Relaxed surfaces of Sr2YO3 (Immm)

Miller indices refer to the conventional cell with roughly a = 3.5 Å, b = 5.0 Å, c = 10.8 Å. A slab's termination, or an adsorbate's site, needn't be the most stable one. Unless it was free, the lattice is the bulk crystal's, which may come from another functional.

A (103) slab (15 O, 10 Sr and 5 Y atoms), relaxed in r2SCAN:
30
Lattice="5.0055 0 0 -2.5028 7.5262 0 0 0 25.7338" pbc="T T F"
Sr 2.503 2.414 7.302
Sr 0 5.055 7.595
O 0 2.214 7.845
O 2.503 0.023 7.926
Y 2.503 7.513 7.901
O 2.503 5.169 8.091
O 2.503 7.401 10.15
Sr 0 2.556 10.293
O 0 5.045 10.28
Y 2.503 5.016 10.326
Sr 2.503 0.056 10.377
O 2.503 2.713 10.559
O 2.503 4.945 12.709
Sr 0 0.063 12.873
O 0 2.59 12.867
Y 2.503 2.59 12.867
Sr 0 5.118 12.861
O 2.503 0.236 13.025
O 2.503 2.468 15.175
Y 2.503 0.165 15.407
Sr 0 2.624 15.44
Sr 2.503 5.124 15.357
O 0 0.136 15.454
O 0 5.306 15.584
O 2.503 0.011 17.643
Y 0 5.194 17.832
O 2.503 5.157 17.808
O 0 2.966 17.889
Sr 0 0.126 18.138
Sr 2.503 2.767 18.432

A (105) slab (18 O, 12 Sr and 6 Y atoms), relaxed in r2SCAN:
36
Lattice="5.0055 0 0 -2.5028 10.3042 0 0 0 25.8138" pbc="T T F"
Sr 0 2.08 7.38
O 2.503 2.25 8.051
Sr 0 6.863 8.201
Y 2.503 4.388 8.428
O 0 4.414 8.459
O 2.503 6.577 8.926
Sr 2.503 9.114 9.33
O 0 9.227 9.807
O 0 1.28 10.024
Y 2.503 1.253 10.002
O 2.503 3.643 10.607
Sr 0 3.744 10.798
Sr 2.503 6.181 11.36
O 0 6.241 11.684
Y 0 8.57 11.93
O 2.503 8.607 11.925
O 2.503 0.61 12.363
Sr 0 0.739 12.542
Sr 2.503 3.134 13.272
O 0 3.264 13.451
Y 0 5.608 13.884
O 2.503 5.57 13.888
O 0 7.937 14.13
Sr 2.503 7.997 14.454
Sr 2.503 0.13 15.016
O 0 0.23 15.207
Y 0 2.62 15.812
O 2.503 2.594 15.79
O 0 4.95 16.007
Sr 2.503 5.063 16.483
O 2.503 7.601 16.888
O 0 9.764 17.355
Y 2.503 9.789 17.386
Sr 0 7.314 17.613
O 0 1.623 17.763
Sr 2.503 1.793 18.434

A (121) slab (18 O, 12 Sr and 6 Y atoms), relaxed in r2SCAN:
36
Lattice="6.1759 0 0 -2.1425 7.6366 0 0 0 26.8339" pbc="T T F"
Sr 3.86 2.44 7.134
Sr 1.178 5.496 7.164
O -0.877 6.096 8.04
Y 0.728 0.448 8.144
O 2.336 3.802 8.458
O 5.506 2.317 9.019
Sr 4.262 4.695 9.644
O 1.841 0.989 9.898
Y 1.182 3.075 10.145
Sr 4.21 1.013 10.742
O 3.093 6.472 10.779
O 0.155 4.796 11.267
O 2.932 3.444 11.683
Sr -1.009 7.158 11.701
Y 2.039 5.469 12.422
O -0.115 1.551 12.543
Sr 5.112 3.75 13.119
O 1.119 7.529 13.059
Sr 2.043 2.181 13.715
O 3.894 6.038 13.774
O 1.094 4.38 14.291
Y 5.116 0.462 14.412
Sr -0.154 6.41 15.133
O 4.223 2.487 15.151
O 0.824 1.135 15.567
Sr 2.945 4.918 16.092
O 1.92 7.096 16.055
Y -0.203 2.856 16.689
O -0.862 4.942 16.936
Sr 2.893 1.236 17.19
O 1.649 3.614 17.815
O 4.819 2.129 18.375
Y 0.251 5.483 18.69
O -0.287 7.471 18.794
Sr 5.978 0.435 19.67
Sr 3.295 3.491 19.7

A (011) slab (18 O, 12 Sr and 6 Y atoms), relaxed in r2SCAN:
36
Lattice="6.1759 0 0 -2.005 6.7462 0 0 0 29.0086" pbc="T T F"
Y 3.126 6.397 6.978
Sr 2.504 2.54 7.146
O 3.908 0.86 8.139
O 2.737 4.73 8.165
Sr 0.443 5.694 8.937
Sr 5.13 1.507 10.201
O -0.246 3.747 10.332
O 0.811 0.064 10.427
Sr 3.731 4.735 10.426
O 1.737 6.014 11.502
O 2.767 2.689 11.668
Y 1.939 0.586 12.143
Y 0.847 3.935 12.138
O 0.105 1.881 12.947
O -0.862 5.222 13.073
Sr 3.07 6.414 13.629
Sr 4.064 3.041 13.701
O 3.032 0.883 14.464
O 2.05 4.299 14.544
Sr 1.018 2.141 15.308
Sr 0.008 5.514 15.38
O 3.94 6.706 15.935
O 4.978 3.301 16.062
Y 4.235 1.247 16.871
Y 3.144 4.596 16.866
O 2.316 2.493 17.34
O 1.341 5.914 17.506
Sr 1.352 0.446 18.583
O 4.272 5.118 18.582
O 5.329 1.435 18.676
Sr -0.047 3.675 18.808
Sr 2.635 6.234 20.072
O 2.345 0.452 20.843
O 1.175 4.322 20.869
Sr 2.579 2.641 21.862
Y -0.048 5.53 22.03

A (110) slab (30 O, 20 Sr and 10 Y atoms), relaxed in r2SCAN:
60
Lattice="6.1187 0 0 0 10.7299 0 0 0 29.7937" pbc="T T F"
Sr 2.032 3.205 7.076
Sr 0.534 6.774 7.457
Y 0.021 10.721 8.075
O 5.47 5.555 9.242
O 1.783 0.008 9.339
O 5.064 1.408 9.36
O 1.976 3.665 9.379
O 1.856 7.038 9.434
O 5.07 9.33 9.38
Sr 4.244 3.657 10.074
Sr 4.078 7.209 10.198
Y 3.753 0.02 10.414
Y 1.083 5.354 10.507
Sr 0.962 1.871 10.658
Sr 0.937 8.866 10.68
O 6.091 3.794 12.02
O 3.175 5.369 11.996
O 3.051 9.188 12.032
O 3.043 1.53 12.051
O 6.098 6.943 12.08
O 0.167 0.012 12.263
Sr 2.094 3.564 13.403
Y 5.094 5.368 13.354
Sr 2.087 7.166 13.421
Y 2.053 0.002 13.511
Sr 5.103 1.797 13.461
Sr 5.103 8.944 13.469
O 1.073 5.356 14.846
O 4.105 0.009 14.947
O 1.064 1.591 14.94
O 4.113 3.774 14.854
O 4.121 6.95 14.853
O 1.056 9.145 14.941
Sr 0.075 3.568 16.332
Y 3.125 5.363 16.282
Sr 0.074 7.151 16.325
Sr 3.084 1.801 16.391
Sr 3.091 8.928 16.372
Y 0.084 10.727 16.439
O 5.011 5.353 17.531
O 2.134 3.835 17.743
O 5.199 9.152 17.714
O 5.205 1.571 17.774
O 2.126 6.907 17.762
O 2.003 10.726 17.797
Sr 4.216 3.494 19.136
Sr 4.241 7.229 19.114
Y 4.095 0.011 19.287
Y 1.424 5.345 19.379
Sr 1.1 8.886 19.595
Sr 0.934 1.708 19.72
O 3.201 1.7 20.415
O 0.113 3.957 20.434
O 0.107 6.765 20.414
O 3.322 9.057 20.36
O 3.395 5.357 20.455
O 5.827 10.54 20.552
Y 5.157 5.373 21.719
Sr 4.644 9.321 22.337
Sr 3.146 2.159 22.717

A (001) slab (9 O, 6 Sr and 3 Y atoms), relaxed in r2SCAN:
18
Lattice="3.5189 0 0 0 5.0055 0 0 0 29.7434" pbc="T T F"
Sr 0 0 7.475
O 0 2.503 8.169
Y 1.759 2.503 9.449
O 1.759 0 9.454
O 0 2.503 11.138
Sr 0 0 11.275
Sr 1.759 2.503 13.07
O 1.759 0 13.288
Y 0 0 14.872
O 0 2.503 14.872
O 1.759 0 16.455
Sr 1.759 2.503 16.673
Sr 0 0 18.468
O 0 2.503 18.605
O 1.759 0 20.289
Y 1.759 2.503 20.294
O 0 2.503 21.575
Sr 0 0 22.268

A (112) slab (30 O, 20 Sr and 10 Y atoms), relaxed in r2SCAN with the first 22 atoms held:
60
Lattice="6.1759 0 0 2.0519 12.0641 0 0 0 28.0832" pbc="T T F"
O 5.037 5.326 11.725
O 6.063 11.358 11.725
Y 2.142 0.638 12.249
Y 3.168 6.67 12.249
O 6.45 1.982 12.773
O 7.475 8.014 12.773
Sr 4.225 3.387 13.104
Sr 5.251 9.419 13.104
O 2.154 4.766 13.518
O 3.18 10.798 13.518
Sr 5.233 0.112 13.932
Sr 6.259 6.144 13.932
O 3.009 1.517 14.262
O 4.035 7.549 14.262
Y 1.14 2.861 14.786
Y 2.166 8.893 14.786
O 5.447 4.206 15.31
O 6.473 10.238 15.31
Sr 3.222 5.61 15.64
Sr 4.248 11.643 15.64
O 6.302 0.957 16.054
O 7.328 6.989 16.054
Sr 6.166 4.409 7.267
Sr 7.571 10.471 7.423
Sr 3.055 7.359 8.31
Sr 2.099 1.3 8.355
O 3.374 9.664 8.433
O 4.9 5.887 8.588
O 5.947 11.911 8.574
O 5.814 3.195 9.362
O 6.766 9.144 9.364
Y 4.956 10.33 9.671
Y 4.009 4.369 9.789
Sr 5.151 1.036 10.239
Sr 6.187 7.059 10.261
O 2.293 5.853 10.411
O 3.301 11.982 10.405
O 3.137 2.46 11.088
Sr 2.087 9.866 11.097
Sr 1.041 3.854 11.232
O 4.172 8.413 11.18
Sr 5.298 8.454 16.461
Sr 4.299 2.408 16.629
O 1.998 3.717 16.607
O 2.972 9.705 16.647
O 3.484 0.349 17.474
Y 6.403 5.049 17.458
Y 7.263 11.137 17.562
O 4.684 6.601 17.871
Sr 2.443 7.848 18.259
Sr 1.525 1.667 18.357
O 5.731 3.201 18.441
O 6.516 9.133 18.463
O 7.191 6.108 19.219
O 5.944 0.191 19.364
Y 5.659 7.555 19.681
O 2.93 2.808 19.885
Y 4.847 2.127 20.073
Sr 2.002 4.672 20.917
Sr 2.411 10.886 21.162

A (114) slab (18 O, 12 Sr and 6 Y atoms), relaxed in r2SCAN with the first 14 atoms held:
36
Lattice="6.1187 0 0 0.9882 7.8696 0 0 0 26.705" pbc="T T F"
Sr 2.071 0.677 11.155
O 3.083 3.082 11.625
Y 4.095 5.209 11.796
O 5.107 7.335 11.966
Sr 5.13 1.871 12.436
O 6.142 4.156 12.777
Sr 1.036 6.44 13.117
O 1.059 0.976 13.588
Y 2.071 3.103 13.758
O 3.083 5.229 13.929
Sr 4.095 7.634 14.399
O 4.119 2.05 14.739
Sr 5.13 4.334 15.08
O 6.142 6.74 15.55
Y 1.655 1.432 7.66
O 1.488 7.53 8.091
Sr 3.106 5.859 8.232
O 2.249 3.408 8.371
O 3.275 0.529 8.946
Sr 4.464 2.773 8.878
Y 6.152 7.358 9.664
O 5.075 5.23 9.758
O 6.06 1.538 10.264
Sr 1.079 3.96 10.389
O 2.138 6.182 10.868
Y 6.202 1.026 15.818
O 1.135 3.099 15.762
O 2.955 7.835 16.563
Sr 1.856 5.48 16.844
Sr 3.088 2.325 17.279
O 4.157 4.73 17.344
O 5.033 0.942 17.637
Y 4.891 6.892 17.589
O 6.537 6.083 18.701
Sr 0.317 0.231 19.597
Sr 5.313 4.338 19.627

A (101) slab (15 O, 10 Sr and 5 Y atoms), relaxed in r2SCAN:
30
Lattice="5.0055 0 0 -2.5028 5.6461 0 0 0 31.1373" pbc="T T F"
Sr 2.503 1.614 7.041
O 0 1.629 7.799
O 2.503 0.015 8.936
Y 2.503 5.502 8.859
Sr 0 3.289 9.566
O 2.503 3.546 10.248
O 0 0.863 11.013
Sr 2.503 1.153 11.05
O 0 4.544 12.237
Y 2.503 4.533 12.217
Sr 0 2.302 13.304
O 2.503 2.506 13.402
O 2.503 5.501 14.381
Sr 2.503 0.074 14.467
O 0 3.453 15.569
Y 2.503 3.453 15.569
Sr 0 1.186 16.67
O 2.503 1.405 16.756
O 2.503 4.4 17.736
Sr 0 4.604 17.833
O 0 2.362 18.901
Y 2.503 2.373 18.921
Sr 0 0.106 20.088
O 2.503 0.396 20.124
O 2.503 3.36 20.889
Sr 0 3.616 21.572
O 0 1.245 22.201
Y 2.503 1.404 22.278
O 0 5.277 23.339
Sr 2.503 5.291 24.097
